Relaxed crystal structures

Ba8Bi4O17 (Cm), relaxed in r2SCAN:
{"group": "Cm", "cell": {"a": 19.806, "b": 8.801, "c": 6.284, "beta": 107.24}, "sites": [["Ba", "2a", 0, 0, 0], ["Ba", "2a", 0.3643, 0, 0.3025], ["Ba", "4b", 0.0204, 0.2381, 0.5123], ["Ba", "4b", 0.1906, 0.2364, 0.1719], ["Ba", "4b", 0.3287, 0.2563, 0.7841], ["Bi", "2a", 0.1789, 0, 0.654], ["Bi", "2a", 0.514, 0, 0.0137], ["Bi", "2a", 0.6747, 0, 0.6546], ["Bi", "2a", 0.8414, 0, 0.3322], ["O", "2a", 0.1116, 0, 0.3262], ["O", "2a", 0.0905, 0, 0.7783], ["O", "2a", 0.2663, 0, 0.5264], ["O", "2a", 0.25, 0, 0.9778], ["O", "2a", 0.459, 0, 0.6762], ["O", "2a", 0.5703, 0, 0.3655], ["O", "2a", 0.6081, 0, 0.94], ["O", "2a", 0.7398, 0, 0.4316], ["O", "2a", 0.7791, 0, 0.984], ["O", "2a", 0.8899, 0, 0.6787], ["O", "2a", 0.9431, 0, 0.3054], ["O", "4b", 0.1758, 0.2428, 0.6555], ["O", "4b", 0.331, 0.2674, 0.3358], ["O", "4b", 0.4658, 0.1976, 0.0674]]}

Ba8Sb4O17 (Cm), relaxed in r2SCAN:
{"group": "Cm", "cell": {"a": 19.608, "b": 8.537, "c": 6.258, "beta": 107.59}, "sites": [["Ba", "2a", 0, 0, 0], ["Ba", "2a", 0.3637, 0, 0.2996], ["Ba", "4b", 0.0221, 0.2376, 0.5215], ["Ba", "4b", 0.1904, 0.2409, 0.1503], ["Ba", "4b", 0.3265, 0.2543, 0.7761], ["Sb", "2a", 0.1778, 0, 0.6389], ["Sb", "2a", 0.5102, 0, 0.0143], ["Sb", "2a", 0.6702, 0, 0.6148], ["Sb", "2a", 0.8465, 0, 0.333], ["O", "2a", 0.1052, 0, 0.341], ["O", "2a", 0.0994, 0, 0.7897], ["O", "2a", 0.2559, 0, 0.4959], ["O", "2a", 0.252, 0, 0.941], ["O", "2a", 0.4526, 0, 0.6975], ["O", "2a", 0.5734, 0, 0.3609], ["O", "2a", 0.5977, 0, 0.943], ["O", "2a", 0.735, 0, 0.4296], ["O", "2a", 0.7882, 0, 1.0157], ["O", "2a", 0.89, 0, 0.6639], ["O", "2a", 0.9423, 0, 0.3049], ["O", "4b", 0.1745, 0.2389, 0.6377], ["O", "4b", 0.3321, 0.2748, 0.3457], ["O", "4b", 0.4671, 0.1888, 0.081]]}

Sr8Bi4O17 (Cm), relaxed in r2SCAN:
{"group": "Cm", "cell": {"a": 19.036, "b": 8.638, "c": 6.114, "beta": 108.37}, "sites": [["Sr", "2a", 0, 0, 0], ["Sr", "2a", 0.3452, 0, 0.342], ["Sr", "4b", 0.0056, 0.2343, 0.4813], ["Sr", "4b", 0.1845, 0.2412, 0.2052], ["Sr", "4b", 0.3256, 0.2733, 0.7969], ["Bi", "2a", 0.1732, 0, 0.6749], ["Bi", "2a", 0.5063, 0, 0.0016], ["Bi", "2a", 0.6639, 0, 0.6703], ["Bi", "2a", 0.8353, 0, 0.337], ["O", "2a", 0.1168, 0, 0.3137], ["O", "2a", 0.069, 0, 0.7289], ["O", "2a", 0.2793, 0, 0.6255], ["O", "2a", 0.2273, 0, 1.0301], ["O", "2a", 0.4629, 0, 0.6483], ["O", "2a", 0.5536, 0, 0.3629], ["O", "2a", 0.6124, 0, 0.9842], ["O", "2a", 0.7346, 0, 0.4387], ["O", "2a", 0.7738, 0, 0.9752], ["O", "2a", 0.8893, 0, 0.691], ["O", "2a", 0.9367, 0, 0.2829], ["O", "4b", 0.1719, 0.243, 0.6476], ["O", "4b", 0.3263, 0.2633, 0.3434], ["O", "4b", 0.4611, 0.2127, 0.0387]]}

Ra8Bi4O17 (Cm), relaxed in r2SCAN:
{"group": "Cm", "cell": {"a": 20.247, "b": 8.928, "c": 6.393, "beta": 107.28}, "sites": [["Ra", "2a", 0, 0, 0], ["Ra", "2a", 0.3638, 0, 0.3047], ["Ra", "4b", 0.0223, 0.2393, 0.5196], ["Ra", "4b", 0.1879, 0.239, 0.168], ["Ra", "4b", 0.3286, 0.2553, 0.7886], ["Bi", "2a", 0.1791, 0, 0.6551], ["Bi", "2a", 0.5144, 0, 0.0162], ["Bi", "2a", 0.6754, 0, 0.6518], ["Bi", "2a", 0.8405, 0, 0.3311], ["O", "2a", 0.1068, 0, 0.3436], ["O", "2a", 0.0969, 0, 0.7975], ["O", "2a", 0.2607, 0, 0.5109], ["O", "2a", 0.2525, 0, 0.9662], ["O", "2a", 0.4553, 0, 0.6883], ["O", "2a", 0.5743, 0, 0.3619], ["O", "2a", 0.6035, 0, 0.9257], ["O", "2a", 0.7405, 0, 0.4424], ["O", "2a", 0.7763, 0, 0.9893], ["O", "2a", 0.8898, 0, 0.6705], ["O", "2a", 0.9385, 0, 0.2949], ["O", "4b", 0.1759, 0.2429, 0.6558], ["O", "4b", 0.3291, 0.2709, 0.3323], ["O", "4b", 0.4695, 0.196, 0.0746]]}

Ra8Sb4O17 (Cm), relaxed in r2SCAN:
{"group": "Cm", "cell": {"a": 20.158, "b": 8.655, "c": 6.401, "beta": 108.02}, "sites": [["Ra", "2a", 0, 0, 0], ["Ra", "2a", 0.3609, 0, 0.3015], ["Ra", "4b", 0.0216, 0.2392, 0.5271], ["Ra", "4b", 0.1868, 0.2449, 0.1497], ["Ra", "4b", 0.3243, 0.2557, 0.779], ["Sb", "2a", 0.176, 0, 0.6413], ["Sb", "2a", 0.5077, 0, 0.0152], ["Sb", "2a", 0.6672, 0, 0.6137], ["Sb", "2a", 0.8462, 0, 0.3308], ["O", "2a", 0.102, 0, 0.354], ["O", "2a", 0.1014, 0, 0.7951], ["O", "2a", 0.2506, 0, 0.4943], ["O", "2a", 0.2497, 0, 0.9355], ["O", "2a", 0.4474, 0, 0.7086], ["O", "2a", 0.5748, 0, 0.3573], ["O", "2a", 0.5907, 0, 0.9341], ["O", "2a", 0.7327, 0, 0.447], ["O", "2a", 0.7846, 0, 1.0242], ["O", "2a", 0.8901, 0, 0.6544], ["O", "2a", 0.9372, 0, 0.2913], ["O", "4b", 0.1726, 0.2384, 0.639], ["O", "4b", 0.3293, 0.2792, 0.3458], ["O", "4b", 0.4686, 0.1871, 0.0874]]}

Ba4Bi2O9 (P63/mmc), relaxed in r2SCAN:
{"group": "P6_3/mmc", "cell": {"a": 6.147, "c": 17.305}, "sites": [["Ba", "2a", 0, 0, 0], ["Ba", "2b", 0, 0, 0.25], ["Ba", "4f", "1/3", "2/3", 0.8663], ["Bi", "4f", "1/3", "2/3", 0.1611], ["O", "6h", 0.487, 0.974, 0.25], ["O", "12k", 0.164, 0.328, 0.1095]]}

Ba4Bi2O9 (P-1), relaxed in r2SCAN:
{"group": "P-1", "cell": {"a": 6.242, "b": 8.795, "c": 10.937, "alpha": 112.71, "beta": 106.41, "gamma": 90.93}, "sites": [["Ba", "2i", 0.1587, 0.4215, 0.3096], ["Ba", "2i", 0.1604, 0.9006, 0.3109], ["Ba", "2i", 0.3331, 0.8329, 0.6592], ["Ba", "2i", 0.4997, 0.2482, 0.0049], ["Bi", "1a", 0, 0, 0], ["Bi", "1c", 0, 0.5, 0], ["Bi", "2i", 0.3286, 0.3328, 0.6772], ["O", "2i", 0.0058, 0.7048, 0.4373], ["O", "2i", 0.0499, 0.2555, 0.9951], ["O", "2i", 0.0689, 0.8862, 0.8131], ["O", "2i", 0.1905, 0.4758, 0.8637], ["O", "2i", 0.2941, 0.1387, 0.7293], ["O", "2i", 0.2997, 0.6084, 0.1738], ["O", "2i", 0.3353, 0.0368, 0.1121], ["O", "2i", 0.4012, 0.5642, 0.687], ["O", "2i", 0.4461, 0.2026, 0.514]]}

BaSbO3 (Fm-3m), relaxed in r2SCAN:
{"group": "Fm-3m", "cell": {"a": 8.486}, "sites": [["Ba", "8c", 0.25, 0.25, 0.25], ["Sb", "4a", 0, 0, 0], ["Sb", "4b", 0.5, 0.5, 0.5], ["O", "24e", 0.2365, 0, 0]]}

SrBiO3 (P21/c), relaxed in r2SCAN:
{"group": "P2_1/n", "cell": {"a": 5.947, "b": 6.128, "c": 8.495, "beta": 90.09}, "sites": [["Sr", "4e", 0.5141, 0.5502, 0.2507], ["Bi", "2b", 0.5, 0, 0], ["Bi", "2c", 0, 0.5, 0], ["O", "4e", 0.2131, 0.1932, 0.9476], ["O", "4e", 0.3115, 0.7154, 0.9413], ["O", "4e", 0.3956, 0.9583, 0.2376]]}
